Relaxed surfaces of Ni24Si5Mn3 (Pm-3m)

Miller indices refer to the conventional cell with roughly a = 7.0 Å. A slab's termination, or an adsorbate's site, needn't be the most stable one. Unless it was free, the lattice is the bulk crystal's, which may come from another functional.

A (111) slab (9 Mn, 72 Ni and 15 Si atoms, net moment 64 μB), relaxed in r2SCAN with the first 32 atoms held:
96
Lattice="9.8918 0 0 4.9459 8.5665 0 0 0 24.4048" pbc="T T F"
Si 0 0 11.201
Ni 2.48 0 11.201
Si 4.946 0 11.201
Ni 7.411 0 11.201
Ni 1.24 2.148 11.201
Ni 3.723 2.15 11.224
Ni 6.168 2.15 11.224
Ni 8.652 2.148 11.201
Si 2.473 4.283 11.201
Ni 4.946 4.267 11.224
Si 7.419 4.283 11.201
Ni 9.892 4.3 11.178
Ni 3.706 6.418 11.201
Ni 6.186 6.418 11.201
Ni 8.669 6.417 11.178
Ni 11.114 6.417 11.178
Ni 1.24 0.716 13.226
Ni 3.723 0.738 13.22
Ni 6.168 0.738 13.22
Ni 8.652 0.716 13.226
Ni 2.501 2.856 13.22
Si 4.946 2.856 13.22
Ni 7.391 2.856 13.22
Mn 9.892 2.856 13.22
Ni 3.723 4.973 13.22
Ni 6.168 4.973 13.22
Ni 8.652 4.995 13.214
Ni 11.132 4.995 13.214
Ni 4.946 7.134 13.226
Mn 7.419 7.139 13.22
Ni 9.892 7.143 13.214
Mn 12.365 7.139 13.22
Ni 1.223 0.706 7.156
Ni 3.724 0.7 7.166
Ni 6.168 0.7 7.166
Ni 8.668 0.706 7.156
Si 9.892 2.836 7.238
Ni 2.468 2.875 7.166
Ni 7.424 2.875 7.166
Ni 3.69 4.992 7.166
Ni 6.201 4.992 7.166
Ni 8.672 5.007 7.211
Ni 11.111 5.007 7.211
Si 7.402 7.148 7.238
Ni 9.892 7.119 7.211
Si 12.381 7.148 7.238
Ni 4.946 7.154 7.156
Si 4.946 2.856 7.264
Mn 2.475 1.429 9.159
Ni 4.946 1.413 9.195
Mn 7.417 1.429 9.159
Ni 9.892 1.425 9.186
Ni 3.697 3.577 9.195
Ni 6.195 3.577 9.195
Ni 8.665 3.597 9.189
Ni 11.118 3.597 9.189
Mn 4.946 5.709 9.159
Ni 7.448 5.706 9.189
Si 9.892 5.711 9.172
Ni 12.335 5.706 9.189
Ni 8.675 7.83 9.189
Ni 11.109 7.83 9.189
Ni 6.18 7.854 9.186
Ni 13.603 7.854 9.186
Si 2.464 1.422 15.215
Ni 4.946 1.435 15.209
Si 7.428 1.422 15.215
Ni 9.892 1.413 15.233
Ni 3.716 3.566 15.209
Ni 6.176 3.566 15.209
Si 4.946 5.722 15.215
Si 9.892 5.711 15.196
Ni 6.169 7.86 15.233
Ni 13.614 7.86 15.233
Ni 8.623 3.562 15.264
Ni 11.161 3.562 15.264
Ni 7.396 5.687 15.264
Ni 12.387 5.687 15.264
Ni 8.665 7.884 15.264
Ni 11.119 7.884 15.264
Ni 3.677 2.123 17.147
Ni 6.215 2.123 17.147
Ni 4.946 4.321 17.147
Si 0 0 17.231
Ni 2.417 0.015 17.203
Ni 7.474 0.015 17.203
Ni 1.222 2.086 17.203
Ni 8.67 2.086 17.203
Ni 9.892 4.308 17.166
Ni 8.677 6.413 17.166
Ni 11.107 6.413 17.166
Ni 3.75 6.465 17.203
Ni 6.142 6.465 17.203
Mn 4.946 0.008 17.479
Mn 2.48 4.279 17.479
Mn 7.412 4.279 17.479

A (100) slab (6 Mn, 48 Ni and 10 Si atoms, net moment 41.4 μB), relaxed in r2SCAN with the first 32 atoms held:
64
Lattice="6.9945 0 0 0 6.9945 0 0 0 26.5403" pbc="T T F"
Si 0 0 10.637
Mn 3.497 0 10.637
Ni 1.743 1.743 10.637
Ni 5.251 1.743 10.637
Mn 0 3.497 10.637
Si 3.497 3.497 10.637
Ni 1.743 5.251 10.637
Ni 5.251 5.251 10.637
Ni 1.729 0 12.406
Ni 5.266 0 12.406
Ni 0 1.729 12.406
Ni 3.497 1.743 12.391
Ni 1.743 3.497 12.391
Ni 5.251 3.497 12.391
Ni 0 5.266 12.406
Ni 3.497 5.251 12.391
Si 0 0 14.135
Si 3.497 0 14.135
Ni 1.729 1.729 14.135
Ni 5.266 1.729 14.135
Si 0 3.497 14.135
Mn 3.497 3.497 14.135
Ni 1.729 5.266 14.135
Ni 5.266 5.266 14.135
Ni 1.729 0 15.863
Ni 5.266 0 15.863
Ni 0 1.729 15.863
Ni 3.497 1.743 15.878
Ni 1.743 3.497 15.878
Ni 5.251 3.497 15.878
Ni 0 5.266 15.863
Ni 3.497 5.251 15.878
Mn 3.497 3.497 6.949
Ni 1.638 1.638 7.123
Ni 5.356 1.638 7.123
Ni 1.638 5.356 7.123
Ni 5.356 5.356 7.123
Si 0 0 7.272
Si 3.497 0 7.324
Si 0 3.497 7.324
Ni 3.497 1.778 8.828
Ni 1.778 3.497 8.828
Ni 5.216 3.497 8.828
Ni 3.497 5.216 8.828
Ni 1.726 0 8.914
Ni 5.269 0 8.914
Ni 0 1.726 8.914
Ni 0 5.269 8.914
Ni 1.741 1.741 17.627
Ni 5.254 1.741 17.627
Si 3.497 3.497 17.603
Ni 1.741 5.254 17.627
Ni 5.254 5.254 17.627
Si 0 0 17.654
Mn 3.497 0 17.666
Mn 0 3.497 17.666
Ni 1.719 0 19.326
Ni 5.275 0 19.326
Ni 0 1.719 19.326
Ni 3.497 1.791 19.306
Ni 1.791 3.497 19.306
Ni 5.204 3.497 19.306
Ni 3.497 5.204 19.306
Ni 0 5.275 19.326

A (110) slab (9 Mn, 72 Ni and 15 Si atoms, net moment 62.2 μB), relaxed in r2SCAN with the first 32 atoms held:
96
Lattice="6.9945 0 0 0 9.8918 0 0 0 27.8953" pbc="T T F"
Mn 0 0 12.086
Si 3.497 0 12.086
Ni 0 2.501 12.086
Ni 3.497 2.48 12.086
Si 0 4.946 12.086
Si 3.497 4.946 12.086
Ni 0 7.391 12.086
Ni 3.497 7.411 12.086
Ni 1.743 1.24 13.326
Ni 5.251 1.24 13.326
Ni 1.729 3.723 13.308
Ni 5.266 3.723 13.308
Ni 1.729 6.168 13.308
Ni 5.266 6.168 13.308
Ni 1.743 8.652 13.326
Ni 5.251 8.652 13.326
Ni 0 4.946 14.531
Ni 0 0 14.587
Ni 3.497 0 14.566
Si 0 2.473 14.559
Mn 3.497 2.473 14.559
Ni 3.497 4.946 14.551
Si 0 7.419 14.559
Mn 3.497 7.419 14.559
Ni 1.729 1.222 15.809
Ni 5.266 1.222 15.809
Ni 1.743 3.706 15.792
Ni 5.251 3.706 15.792
Ni 1.743 6.186 15.792
Ni 5.251 6.186 15.792
Ni 1.729 8.669 15.809
Ni 5.266 8.669 15.809
Mn 0 4.946 6.969
Ni 3.497 2.488 7.135
Ni 3.497 7.404 7.135
Si 0 0 7.293
Ni 0 2.356 7.286
Ni 0 7.535 7.286
Si 3.497 0 7.393
Si 3.497 4.946 7.42
Ni 1.769 1.209 8.306
Ni 5.226 1.209 8.306
Ni 1.73 3.71 8.305
Ni 5.265 3.71 8.305
Ni 1.73 6.182 8.305
Ni 5.265 6.182 8.305
Ni 1.769 8.683 8.306
Ni 5.226 8.683 8.306
Ni 0 0 9.597
Si 0 2.474 9.628
Mn 3.497 2.49 9.586
Ni 0 4.946 9.556
Si 0 7.418 9.628
Mn 3.497 7.402 9.586
Ni 3.497 0 9.699
Ni 3.497 4.946 9.712
Ni 1.732 1.249 10.834
Ni 5.263 1.249 10.834
Ni 1.702 3.726 10.846
Ni 5.293 3.726 10.846
Ni 1.702 6.166 10.846
Ni 5.293 6.166 10.846
Ni 1.732 8.642 10.834
Ni 5.263 8.642 10.834
Si 0 0 17.006
Si 3.497 0 17.035
Ni 3.497 2.468 17.043
Mn 0 4.946 17.034
Si 3.497 4.946 17.025
Ni 3.497 7.423 17.043
Ni 0 2.436 17.055
Ni 0 7.456 17.055
Ni 1.778 1.225 18.244
Ni 5.216 1.225 18.244
Ni 1.778 8.667 18.244
Ni 5.216 8.667 18.244
Ni 1.788 3.704 18.266
Ni 5.206 3.704 18.266
Ni 1.788 6.188 18.266
Ni 5.206 6.188 18.266
Ni 0 0 19.357
Si 0 2.506 19.449
Si 0 7.385 19.449
Ni 0 4.946 19.477
Ni 3.497 0 19.595
Ni 3.497 4.946 19.598
Mn 3.497 2.459 19.678
Mn 3.497 7.433 19.678
Ni 1.583 1.248 20.628
Ni 5.411 1.248 20.628
Ni 1.583 8.644 20.628
Ni 5.411 8.644 20.628
Ni 1.629 3.695 20.662
Ni 5.365 3.695 20.662
Ni 1.629 6.197 20.662
Ni 5.365 6.197 20.662
